Relaxed structures from a DFT study of Ge on Ga's site at the inversion domain boundary of the type IDB* on (10-10) in GaN (P63mc)

They can include metastable forms and reference structures, such as a clean host or a free molecule. Learned potentials proposed many of the starting structures, and made any amorphous part.

A guest at one site (Ga143GeN144, charge +1), relaxed in r2SCAN:
288
Lattice="9.551 0 0 0 10.3685 0 0 0 33.1744" pbc="T T T"
N 0.004 3.187 0.88
N 3.18 3.187 0.88
N 6.368 3.191 0.877
Ga -0.001 5.147 0.869
Ga 3.185 5.147 0.869
Ga 6.368 5.144 0.867
N 3.185 8.376 0.878
N 6.368 8.375 0.877
N 9.55 8.376 0.878
Ga 3.203 10.32 0.867
Ga 6.368 10.327 0.864
Ga 9.532 10.32 0.867
N 4.776 0.601 1.796
N 7.959 0.601 1.796
Ga 1.592 2.574 1.793
Ga 4.778 2.556 1.788
Ga 7.957 2.556 1.788
N 1.592 5.794 1.8
N 4.775 5.779 1.795
N 7.96 5.779 1.795
Ga 1.592 7.737 1.768
Ga 4.78 7.728 1.786
Ga 7.955 7.729 1.786
N 1.592 0.58 1.858
N 1.592 3.198 3.631
N 4.772 3.186 3.634
N 7.963 3.186 3.634
Ga 4.776 5.148 3.632
Ga 7.959 5.148 3.632
Ga 1.592 5.156 3.633
N 1.592 8.442 3.632
N 4.776 8.377 3.63
N 7.959 8.377 3.63
Ge 1.592 10.332 3.633
Ga 4.79 10.322 3.618
Ga 7.945 10.322 3.618
N 0.052 0.58 4.518
N 3.132 0.58 4.518
N 6.368 0.601 4.548
Ga 0.004 2.572 4.544
Ga 3.18 2.572 4.544
Ga 6.368 2.556 4.549
N 0.004 5.795 4.547
N 3.18 5.795 4.547
N 6.368 5.781 4.549
Ga 6.368 7.728 4.549
Ga 3.202 7.735 4.556
Ga 9.533 7.735 4.556
N 0.001 3.199 6.376
N 3.183 3.199 6.376
N 6.368 3.204 6.381
Ga 6.368 5.149 6.404
Ga 0 5.15 6.404
Ga 3.184 5.15 6.404
N 0.002 8.386 6.383
N 3.182 8.386 6.383
N 6.368 8.386 6.381
Ga 0.007 10.322 6.424
Ga 3.178 10.322 6.424
Ga 6.368 10.328 6.403
N 1.592 0.597 7.276
N 4.771 0.597 7.261
N 7.964 0.597 7.261
Ga 1.592 2.581 7.281
Ga 4.777 2.581 7.277
Ga 7.958 2.581 7.277
N 1.592 5.772 7.279
N 4.775 5.775 7.277
N 7.961 5.776 7.277
Ga 1.592 7.749 7.283
Ga 4.779 7.755 7.281
Ga 7.956 7.755 7.281
Ga 1.592 0.663 9.239
Ga 4.774 0.661 9.229
Ga 7.961 0.661 9.229
N 1.592 2.642 9.214
N 4.775 2.64 9.211
N 7.96 2.64 9.211
Ga 1.592 5.841 9.238
Ga 4.776 5.843 9.235
Ga 7.96 5.843 9.235
N 1.592 7.823 9.216
N 4.775 7.825 9.215
N 7.96 7.825 9.215
N 0 0.028 10.107
N 3.185 0.028 10.107
N 6.368 0.029 10.101
Ga -0.001 3.268 10.107
Ga 3.185 3.268 10.107
Ga 6.368 3.268 10.104
N 0 5.212 10.112
N 3.185 5.212 10.112
N 6.368 5.211 10.11
Ga 0 8.451 10.107
Ga 3.184 8.451 10.107
Ga 6.368 8.452 10.106
N 0 2.628 11.943
N 3.184 2.628 11.943
N 6.368 2.628 11.941
N 0 7.813 11.944
N 3.184 7.813 11.944
N 6.368 7.813 11.943
Ga 0 0.679 11.961
Ga 3.185 0.679 11.961
Ga 6.368 0.679 11.957
Ga 0 5.863 11.963
Ga 3.184 5.863 11.963
Ga 6.368 5.863 11.961
N 1.592 0.035 12.862
N 4.777 0.035 12.862
N 7.958 0.035 12.862
Ga 1.592 3.265 12.869
Ga 4.776 3.265 12.869
Ga 7.959 3.265 12.869
N 1.592 5.219 12.864
N 4.776 5.219 12.864
N 7.959 5.219 12.864
Ga 1.592 8.449 12.869
Ga 4.776 8.449 12.869
Ga 7.959 8.449 12.869
Ga 1.592 0.674 14.71
Ga 4.776 0.674 14.709
Ga 7.959 0.674 14.709
N 1.592 2.627 14.702
N 4.776 2.627 14.701
N 7.959 2.627 14.701
Ga 1.592 5.858 14.711
Ga 4.776 5.858 14.711
Ga 7.959 5.858 14.711
N 1.592 7.811 14.702
N 4.776 7.811 14.702
N 7.959 7.811 14.702
N 0 0.034 15.621
N 3.184 0.034 15.621
N 6.368 0.034 15.621
Ga 0 3.265 15.625
Ga 3.184 3.265 15.625
Ga 6.368 3.265 15.626
N 0 5.218 15.622
N 3.184 5.218 15.622
N 6.368 5.218 15.622
Ga 0 8.449 15.626
Ga 3.184 8.449 15.626
Ga 6.368 8.449 15.626
Ga 0 0.673 17.464
Ga 3.184 0.673 17.464
Ga 6.368 0.673 17.464
N 0 2.626 17.46
N 3.184 2.626 17.46
N 6.368 2.626 17.46
Ga 0 5.857 17.465
Ga 3.184 5.857 17.465
Ga 6.368 5.857 17.465
N 0 7.811 17.46
N 3.184 7.811 17.46
N 6.368 7.811 17.46
N 1.592 0.035 18.38
N 4.776 0.035 18.38
N 7.959 0.035 18.38
Ga 1.592 3.266 18.38
Ga 4.776 3.266 18.38
Ga 7.959 3.266 18.38
N 1.592 5.219 18.38
N 4.776 5.219 18.38
N 7.959 5.219 18.38
Ga 1.592 8.45 18.38
Ga 4.776 8.45 18.38
Ga 7.959 8.45 18.38
Ga 1.592 0.673 20.221
Ga 4.776 0.673 20.221
Ga 7.959 0.673 20.221
N 1.592 2.627 20.218
N 4.776 2.627 20.218
N 7.959 2.627 20.218
Ga 1.592 5.857 20.221
Ga 4.776 5.857 20.221
Ga 7.959 5.857 20.221
N 1.592 7.812 20.218
N 4.776 7.812 20.219
N 7.959 7.812 20.219
N 0 0.037 21.139
N 3.184 0.037 21.139
N 6.368 0.037 21.139
Ga 0 3.272 21.129
Ga 3.184 3.272 21.129
Ga 6.368 3.272 21.129
N 0 5.221 21.138
N 3.184 5.221 21.138
N 6.368 5.221 21.138
Ga 0 8.456 21.129
Ga 3.184 8.456 21.129
Ga 6.368 8.456 21.129
Ga 0 0.677 22.984
Ga 3.184 0.677 22.984
Ga 6.368 0.677 22.984
N 0 2.621 22.972
N 3.184 2.621 22.972
N 6.368 2.621 22.972
Ga 0 5.861 22.984
Ga 3.184 5.861 22.984
Ga 6.368 5.861 22.984
N 0 7.805 22.973
N 3.184 7.805 22.973
N 6.368 7.806 22.973
N 1.592 0.049 23.869
N 4.776 0.049 23.869
N 7.959 0.049 23.869
Ga 1.592 3.252 23.855
Ga 4.776 3.252 23.856
Ga 7.959 3.252 23.856
N 1.592 5.233 23.868
N 4.776 5.233 23.868
N 7.959 5.233 23.868
Ga 1.592 8.437 23.856
Ga 4.776 8.437 23.856
Ga 7.959 8.437 23.856
N 1.592 3.187 25.807
N 4.776 3.187 25.807
N 7.959 3.187 25.807
Ga 1.592 5.168 25.809
Ga 4.776 5.168 25.81
Ga 7.959 5.168 25.81
N 1.592 8.371 25.807
N 4.776 8.372 25.808
N 7.959 8.372 25.808
Ga 1.592 10.352 25.81
Ga 4.776 10.352 25.811
Ga 7.959 10.352 25.811
N 0 0.613 26.705
N 3.184 0.613 26.705
N 6.368 0.613 26.707
Ga 0 2.558 26.681
Ga 3.184 2.558 26.681
Ga 6.368 2.558 26.682
N 0 5.798 26.703
N 3.184 5.798 26.703
N 6.368 5.798 26.704
Ga 0 7.742 26.681
Ga 3.184 7.742 26.681
Ga 6.368 7.743 26.682
N 0 3.195 28.538
N 3.184 3.195 28.538
N 6.368 3.195 28.539
Ga 0 5.145 28.536
Ga 3.184 5.145 28.536
Ga 6.368 5.145 28.537
N 0 8.379 28.538
N 3.184 8.379 28.538
N 6.368 8.38 28.539
Ga 0.001 10.329 28.537
Ga 3.184 10.329 28.537
Ga 6.368 10.329 28.54
Ga 1.592 2.558 29.443
Ga 4.775 2.558 29.445
Ga 7.96 2.558 29.445
Ga 1.592 7.741 29.443
Ga 4.776 7.742 29.444
Ga 7.96 7.742 29.444
N 1.592 0.603 29.46
N 4.774 0.604 29.461
N 7.961 0.604 29.461
N 1.592 5.787 29.457
N 4.775 5.788 29.457
N 7.96 5.788 29.457
N 1.592 3.193 31.295
N 4.775 3.192 31.297
N 7.96 3.192 31.297
Ga 1.592 5.146 31.285
Ga 4.776 5.146 31.286
Ga 7.959 5.146 31.286
N 1.592 8.376 31.296
N 4.775 8.379 31.296
N 7.96 8.379 31.296
Ga 1.592 10.327 31.286
Ga 4.775 10.331 31.288
Ga 7.96 10.331 31.288
N 0.007 0.601 32.227
N 3.177 0.601 32.227
N 6.368 0.601 32.215
Ga 0.002 2.557 32.202
Ga 3.183 2.557 32.202
Ga 6.368 2.555 32.203
N 0.001 5.783 32.215
N 3.183 5.783 32.215
N 6.368 5.785 32.213
Ga -0.001 7.735 32.198
Ga 3.185 7.735 32.198
Ga 6.368 7.737 32.202

A guest at one site (Ga143GeN144, charge +1), relaxed in r2SCAN:
288
Lattice="9.551 0 0 0 10.3685 0 0 0 33.1744" pbc="T T T"
N 0.052 3.169 0.906
N 3.131 3.169 0.906
N 6.367 3.19 0.876
Ga 6.367 5.148 0.869
Ga 0.003 5.165 0.874
Ga 3.18 5.165 0.874
N 0.004 8.384 0.878
N 3.179 8.384 0.878
N 6.367 8.369 0.876
Ga 3.202 10.328 0.862
Ga 6.367 10.32 0.869
Ga 9.533 10.328 0.862
N 4.776 0.597 1.795
N 7.959 0.597 1.795
N 1.592 0.662 1.793
Ga 4.79 2.541 1.807
Ga 7.945 2.541 1.807
Ge 1.592 2.55 1.792
N 1.592 5.787 1.793
N 4.772 5.775 1.791
N 7.963 5.775 1.791
Ga 1.592 7.743 1.793
Ga 4.776 7.735 1.794
Ga 7.959 7.735 1.794
N 1.592 3.171 3.566
N 4.776 3.192 3.628
N 7.958 3.192 3.628
Ga 4.778 5.149 3.638
Ga 7.957 5.149 3.638
Ga 1.592 5.167 3.632
N 1.592 8.385 3.624
N 4.775 8.37 3.629
N 7.959 8.37 3.629
Ga 4.779 10.321 3.639
Ga 7.955 10.321 3.639
Ga 1.592 10.329 3.659
N 3.185 0.598 4.546
N 6.367 0.598 4.547
N 9.55 0.598 4.546
N 0.004 5.778 4.545
N 3.179 5.778 4.545
N 6.367 5.782 4.548
Ga 3.184 7.734 4.549
Ga 9.55 7.734 4.549
Ga 3.202 2.539 4.55
Ga 6.367 2.546 4.554
Ga 9.532 2.539 4.55
Ga 6.367 7.732 4.551
N 0.007 3.203 6.366
N 3.177 3.203 6.366
N 6.367 3.203 6.379
Ga 6.367 5.148 6.407
Ga 0.001 5.15 6.407
Ga 3.182 5.15 6.407
N 0 8.385 6.379
N 3.183 8.385 6.379
N 6.367 8.386 6.381
Ga 3.184 10.328 6.411
Ga 6.367 10.331 6.407
Ga 9.55 10.328 6.411
N 1.592 0.592 7.276
N 4.775 0.595 7.275
N 7.96 0.595 7.275
Ga 1.592 2.571 7.277
Ga 4.774 2.575 7.275
Ga 7.96 2.575 7.275
N 1.592 5.776 7.278
N 4.774 5.776 7.276
N 7.96 5.776 7.276
Ga 1.592 7.758 7.28
Ga 4.776 7.758 7.279
Ga 7.959 7.758 7.279
Ga 1.592 0.661 9.235
Ga 4.775 0.662 9.233
Ga 7.959 0.662 9.233
N 1.592 2.643 9.211
N 4.774 2.644 9.21
N 7.961 2.644 9.21
Ga 1.592 5.846 9.236
Ga 4.775 5.846 9.234
Ga 7.959 5.846 9.234
N 1.592 7.827 9.215
N 4.775 7.826 9.215
N 7.959 7.826 9.215
N -0.001 0.031 10.111
N 3.184 0.031 10.11
N 6.367 0.031 10.109
Ga 0 3.271 10.105
Ga 3.183 3.271 10.105
Ga 6.367 3.271 10.102
N 0 5.215 10.112
N 3.183 5.215 10.112
N 6.367 5.215 10.11
Ga 0 8.454 10.105
Ga 3.184 8.454 10.105
Ga 6.367 8.454 10.104
N 0 2.631 11.943
N 3.183 2.631 11.943
N 6.367 2.631 11.941
N 0 7.815 11.945
N 3.184 7.815 11.945
N 6.367 7.815 11.944
Ga 0 0.681 11.961
Ga 3.184 0.681 11.961
Ga 6.367 0.681 11.96
Ga 0 5.866 11.961
Ga 3.184 5.866 11.961
Ga 6.367 5.866 11.96
N 1.592 0.037 12.864
N 4.776 0.037 12.864
N 7.959 0.037 12.864
Ga 1.592 3.267 12.868
Ga 4.776 3.267 12.867
Ga 7.959 3.267 12.867
N 1.592 5.221 12.865
N 4.776 5.221 12.865
N 7.959 5.221 12.865
Ga 1.592 8.451 12.868
Ga 4.775 8.451 12.868
Ga 7.959 8.451 12.868
Ga 1.592 0.676 14.709
Ga 4.775 0.676 14.709
Ga 7.959 0.676 14.709
N 1.592 2.629 14.703
N 4.775 2.629 14.702
N 7.959 2.629 14.702
Ga 1.592 5.86 14.71
Ga 4.775 5.86 14.709
Ga 7.959 5.86 14.709
N 1.592 7.813 14.703
N 4.775 7.813 14.703
N 7.959 7.813 14.703
N 0 0.036 15.622
N 3.184 0.036 15.622
N 6.367 0.036 15.623
Ga 0 3.267 15.624
Ga 3.184 3.267 15.624
Ga 6.367 3.267 15.624
N 0 5.22 15.623
N 3.184 5.22 15.623
N 6.367 5.22 15.623
Ga 0 8.451 15.625
Ga 3.184 8.451 15.625
Ga 6.367 8.451 15.625
Ga 0 0.675 17.463
Ga 3.183 0.675 17.463
Ga 6.367 0.675 17.463
N 0 2.628 17.461
N 3.183 2.628 17.461
N 6.367 2.628 17.461
Ga 0 5.859 17.464
Ga 3.183 5.859 17.464
Ga 6.367 5.859 17.464
N 0 7.812 17.461
N 3.183 7.812 17.461
N 6.367 7.812 17.461
N 1.592 0.036 18.381
N 4.775 0.036 18.381
N 7.959 0.036 18.381
Ga 1.592 3.268 18.379
Ga 4.775 3.268 18.379
Ga 7.959 3.268 18.379
N 1.592 5.221 18.381
N 4.775 5.221 18.381
N 7.959 5.221 18.381
Ga 1.592 8.452 18.379
Ga 4.775 8.452 18.379
Ga 7.959 8.452 18.379
Ga 1.592 0.674 20.22
Ga 4.775 0.674 20.22
Ga 7.959 0.674 20.22
N 1.592 2.629 20.22
N 4.775 2.629 20.219
N 7.959 2.629 20.219
Ga 1.592 5.859 20.22
Ga 4.775 5.859 20.22
Ga 7.959 5.859 20.22
N 1.592 7.813 20.219
N 4.775 7.813 20.219
N 7.959 7.813 20.219
N 0 0.038 21.139
N 3.183 0.038 21.139
N 6.367 0.038 21.139
Ga 0 3.273 21.128
Ga 3.184 3.273 21.128
Ga 6.367 3.273 21.128
N 0 5.223 21.14
N 3.183 5.222 21.14
N 6.367 5.223 21.14
Ga 0 8.457 21.127
Ga 3.183 8.457 21.127
Ga 6.367 8.457 21.127
Ga 0 0.678 22.982
Ga 3.184 0.678 22.982
Ga 6.367 0.677 22.982
N -0.001 2.622 22.974
N 3.184 2.622 22.974
N 6.367 2.622 22.974
Ga 0 5.862 22.983
Ga 3.184 5.862 22.983
Ga 6.367 5.862 22.983
N 0 7.806 22.973
N 3.184 7.806 22.973
N 6.367 7.806 22.973
N 1.592 0.05 23.869
N 4.775 0.05 23.869
N 7.959 0.05 23.869
Ga 1.592 3.253 23.855
Ga 4.776 3.253 23.855
Ga 7.959 3.253 23.855
N 1.592 5.234 23.869
N 4.775 5.234 23.87
N 7.959 5.234 23.87
Ga 1.592 8.437 23.854
Ga 4.775 8.437 23.854
Ga 7.959 8.437 23.854
N 1.592 3.187 25.809
N 4.776 3.188 25.81
N 7.958 3.188 25.81
Ga 1.592 5.169 25.809
Ga 4.776 5.169 25.809
Ga 7.959 5.169 25.809
N 1.592 8.371 25.807
N 4.776 8.371 25.808
N 7.959 8.371 25.808
Ga 1.592 10.352 25.808
Ga 4.776 10.353 25.808
Ga 7.959 10.353 25.808
N 0 0.613 26.704
N 3.183 0.613 26.704
N 6.367 0.614 26.705
Ga -0.001 2.557 26.68
Ga 3.184 2.557 26.68
Ga 6.367 2.558 26.684
N 0 5.797 26.705
N 3.183 5.797 26.705
N 6.367 5.797 26.706
Ga 0 7.742 26.679
Ga 3.184 7.742 26.679
Ga 6.367 7.742 26.68
N 3.184 3.193 28.54
N 6.367 3.194 28.547
N 9.55 3.194 28.54
Ga -0.001 5.144 28.535
Ga 3.184 5.144 28.535
Ga 6.367 5.144 28.537
N -0.001 8.377 28.537
N 3.184 8.377 28.537
N 6.367 8.378 28.539
Ga -0.001 10.326 28.534
Ga 3.184 10.326 28.534
Ga 6.367 10.327 28.535
Ga 1.592 2.554 29.437
Ga 4.774 2.555 29.447
Ga 7.96 2.555 29.447
Ga 1.592 7.739 29.441
Ga 4.775 7.739 29.443
Ga 7.959 7.739 29.443
N 1.592 0.601 29.457
N 4.775 0.602 29.458
N 7.96 0.602 29.458
N 1.592 5.785 29.457
N 4.774 5.784 29.459
N 7.96 5.784 29.459
N 1.592 3.192 31.295
N 4.77 3.191 31.31
N 7.964 3.191 31.31
Ga 1.592 5.147 31.284
Ga 4.777 5.147 31.287
Ga 7.958 5.147 31.287
N 1.592 8.371 31.294
N 4.774 8.373 31.296
N 7.96 8.373 31.296
Ga 1.592 10.32 31.28
Ga 4.778 10.324 31.283
Ga 7.956 10.324 31.283
N 0.002 0.597 32.212
N 3.181 0.597 32.212
N 6.367 0.595 32.214
Ga 0.007 2.541 32.187
Ga 3.177 2.541 32.186
Ga 6.367 2.545 32.206
N 0.001 5.777 32.218
N 3.183 5.777 32.218
N 6.367 5.781 32.213
Ga 0 7.737 32.204
Ga 3.183 7.737 32.204
Ga 6.367 7.735 32.204

A guest at one site (Ga143GeN144, charge +1), relaxed in r2SCAN:
288
Lattice="9.551 0 0 0 10.3685 0 0 0 33.1744" pbc="T T T"
N 0 3.195 0.874
N 3.18 3.183 0.876
N 6.371 3.183 0.876
Ga 3.184 5.144 0.872
Ga 6.367 5.144 0.872
Ga 0 5.152 0.874
N 0 8.439 0.874
N 3.184 8.374 0.872
N 6.367 8.374 0.872
Ge 0 10.328 0.874
Ga 3.198 10.318 0.859
Ga 6.353 10.318 0.859
N 1.54 0.577 1.76
N 4.776 0.598 1.791
N 8.012 0.577 1.76
Ga 1.588 2.573 1.792
Ga 4.776 2.556 1.798
Ga 7.963 2.573 1.792
N 1.588 5.792 1.789
N 4.776 5.777 1.791
N 7.964 5.792 1.789
Ga 1.61 7.735 1.805
Ga 4.776 7.728 1.797
Ga 7.941 7.735 1.805
N 1.591 3.186 3.623
N 4.776 3.191 3.629
N 7.96 3.186 3.623
Ga 1.592 5.147 3.639
Ga 4.776 5.145 3.639
Ga 7.96 5.147 3.639
N 1.59 8.375 3.629
N 4.776 8.373 3.628
N 7.962 8.375 3.629
Ga 4.776 10.324 3.637
Ga 1.585 10.32 3.657
Ga 7.966 10.32 3.657
N 0 0.601 4.547
N 3.179 0.6 4.531
N 6.373 0.6 4.531
Ga 3.185 2.553 4.548
Ga 6.366 2.553 4.548
N 0 5.779 4.548
N 3.183 5.782 4.546
N 6.369 5.782 4.546
Ga 0 2.553 4.552
Ga 0 7.726 4.555
Ga 3.187 7.729 4.552
Ga 6.365 7.729 4.552
N 0 3.203 6.379
N 3.183 3.203 6.377
N 6.369 3.203 6.377
Ga 0 5.148 6.409
Ga 3.184 5.148 6.406
Ga 6.368 5.148 6.406
N 0 8.388 6.38
N 3.183 8.389 6.379
N 6.368 8.389 6.379
Ga 0 10.331 6.412
Ga 3.183 10.333 6.402
Ga 6.369 10.333 6.402
N 1.593 0.595 7.274
N 4.776 0.596 7.267
N 7.958 0.595 7.274
Ga 1.592 2.576 7.278
Ga 4.776 2.577 7.275
Ga 7.959 2.576 7.278
N 1.592 5.778 7.277
N 4.776 5.778 7.275
N 7.959 5.778 7.277
Ga 1.593 7.759 7.279
Ga 4.776 7.76 7.278
Ga 7.959 7.759 7.279
Ga 1.593 0.661 9.232
Ga 4.776 0.661 9.228
Ga 7.959 0.661 9.232
N 1.592 2.642 9.214
N 4.776 2.641 9.212
N 7.96 2.642 9.214
Ga 1.592 5.845 9.233
Ga 4.776 5.845 9.232
Ga 7.959 5.845 9.233
N 1.592 7.826 9.215
N 4.776 7.826 9.214
N 7.959 7.826 9.215
N 0 0.03 10.109
N 3.185 0.03 10.108
N 6.367 0.03 10.108
Ga 0 3.269 10.104
Ga 3.184 3.269 10.103
Ga 6.367 3.269 10.103
N 0 5.214 10.111
N 3.184 5.213 10.11
N 6.367 5.213 10.11
Ga 0 8.453 10.104
Ga 3.184 8.454 10.104
Ga 6.367 8.453 10.104
N 0 2.63 11.944
N 3.184 2.63 11.943
N 6.367 2.63 11.943
N 0 7.814 11.944
N 3.184 7.814 11.944
N 6.368 7.814 11.944
Ga 0 0.68 11.959
Ga 3.184 0.68 11.958
Ga 6.367 0.68 11.958
Ga 0 5.865 11.96
Ga 3.184 5.864 11.959
Ga 6.367 5.864 11.959
N 1.592 0.036 12.863
N 4.776 0.036 12.864
N 7.959 0.036 12.863
Ga 1.592 3.266 12.866
Ga 4.776 3.266 12.866
Ga 7.959 3.266 12.866
N 1.592 5.22 12.864
N 4.776 5.22 12.865
N 7.959 5.22 12.864
Ga 1.592 8.45 12.867
Ga 4.776 8.45 12.867
Ga 7.959 8.45 12.867
Ga 1.592 0.675 14.707
Ga 4.776 0.675 14.708
Ga 7.959 0.675 14.707
N 1.592 2.628 14.702
N 4.776 2.628 14.702
N 7.959 2.628 14.702
Ga 1.592 5.859 14.708
Ga 4.776 5.859 14.708
Ga 7.959 5.859 14.708
N 1.592 7.812 14.703
N 4.776 7.812 14.703
N 7.959 7.812 14.703
N 0 0.036 15.622
N 3.184 0.036 15.622
N 6.368 0.036 15.622
Ga 0 3.266 15.623
Ga 3.184 3.267 15.623
Ga 6.368 3.267 15.623
N 0 5.22 15.622
N 3.184 5.22 15.622
N 6.368 5.22 15.622
Ga 0 8.451 15.623
Ga 3.184 8.451 15.623
Ga 6.368 8.451 15.623
Ga 0 0.674 17.462
Ga 3.184 0.674 17.462
Ga 6.368 0.674 17.462
N 0 2.628 17.461
N 3.184 2.628 17.461
N 6.368 2.628 17.461
Ga 0 5.859 17.462
Ga 3.184 5.859 17.462
Ga 6.368 5.859 17.462
N 0 7.812 17.461
N 3.184 7.812 17.461
N 6.368 7.812 17.461
N 1.592 0.036 18.381
N 4.776 0.036 18.381
N 7.959 0.036 18.381
Ga 1.592 3.267 18.377
Ga 4.776 3.268 18.377
Ga 7.96 3.267 18.377
N 1.592 5.22 18.381
N 4.776 5.22 18.381
N 7.96 5.22 18.381
Ga 1.592 8.452 18.378
Ga 4.776 8.452 18.378
Ga 7.959 8.452 18.378
Ga 1.592 0.674 20.219
Ga 4.776 0.674 20.219
Ga 7.959 0.674 20.219
N 1.592 2.629 20.219
N 4.776 2.629 20.219
N 7.959 2.629 20.219
Ga 1.592 5.859 20.219
Ga 4.776 5.859 20.219
Ga 7.959 5.859 20.219
N 1.592 7.813 20.219
N 4.776 7.813 20.219
N 7.959 7.813 20.219
N 0 0.038 21.139
N 3.184 0.038 21.14
N 6.368 0.038 21.14
Ga 0 3.273 21.126
Ga 3.184 3.273 21.126
Ga 6.368 3.273 21.126
N 0 5.223 21.139
N 3.184 5.223 21.139
N 6.368 5.223 21.139
Ga 0 8.457 21.126
Ga 3.184 8.457 21.126
Ga 6.368 8.457 21.126
Ga 0 0.678 22.981
Ga 3.184 0.678 22.982
Ga 6.368 0.678 22.982
N 0 2.622 22.973
N 3.184 2.622 22.973
N 6.368 2.622 22.973
Ga 0 5.862 22.981
Ga 3.184 5.862 22.981
Ga 6.367 5.862 22.981
N 0 7.807 22.973
N 3.184 7.807 22.973
N 6.367 7.807 22.973
N 1.592 0.051 23.87
N 4.776 0.051 23.872
N 7.96 0.051 23.87
Ga 1.592 3.253 23.852
Ga 4.776 3.253 23.853
Ga 7.96 3.253 23.852
N 1.592 5.234 23.869
N 4.776 5.234 23.869
N 7.96 5.234 23.869
Ga 1.592 8.438 23.853
Ga 4.776 8.438 23.854
Ga 7.96 8.438 23.853
N 1.592 3.186 25.807
N 4.776 3.186 25.808
N 7.96 3.186 25.807
Ga 1.592 5.168 25.807
Ga 4.776 5.168 25.808
Ga 7.959 5.168 25.807
N 1.592 8.371 25.808
N 4.776 8.372 25.809
N 7.96 8.371 25.808
Ga 1.592 10.352 25.808
Ga 4.776 10.352 25.811
Ga 7.96 10.352 25.808
N 0 0.612 26.708
N 3.182 0.612 26.709
N 6.37 0.612 26.709
Ga 0 2.557 26.678
Ga 3.184 2.558 26.679
Ga 6.368 2.558 26.679
N 0 5.796 26.704
N 3.184 5.796 26.704
N 6.368 5.796 26.704
Ga 0 7.74 26.677
Ga 3.184 7.741 26.679
Ga 6.368 7.741 26.679
N 0 3.192 28.537
N 3.183 3.191 28.539
N 6.369 3.191 28.539
Ga 0 5.142 28.533
Ga 3.184 5.142 28.534
Ga 6.367 5.142 28.534
N 0 8.375 28.538
N 3.183 8.378 28.539
N 6.368 8.378 28.539
Ga 0 10.323 28.535
Ga 3.183 10.327 28.537
Ga 6.369 10.327 28.537
Ga 1.591 2.557 29.442
Ga 4.776 2.555 29.443
Ga 7.961 2.557 29.442
Ga 1.593 7.735 29.439
Ga 4.776 7.737 29.442
Ga 7.959 7.735 29.439
N 1.585 0.601 29.47
N 4.776 0.6 29.457
N 7.967 0.601 29.47
N 1.592 5.783 29.458
N 4.776 5.784 29.456
N 7.96 5.783 29.458
N 1.588 3.185 31.297
N 4.776 3.189 31.294
N 7.964 3.185 31.297
Ga 1.593 5.144 31.287
Ga 4.776 5.142 31.284
Ga 7.959 5.144 31.287
N 1.594 8.374 31.295
N 4.776 8.373 31.294
N 7.958 8.374 31.295
Ga 1.611 10.318 31.285
Ga 4.776 10.325 31.281
Ga 7.94 10.318 31.285
N 3.185 0.599 32.213
N 6.367 0.599 32.213
Ga 0 2.573 32.211
Ga 3.186 2.555 32.205
Ga 6.366 2.555 32.205
N 0 5.792 32.217
N 3.184 5.777 32.212
N 6.368 5.777 32.212
Ga 0 7.735 32.185
Ga 3.188 7.727 32.204
Ga 6.364 7.727 32.204
N 0 0.578 32.275
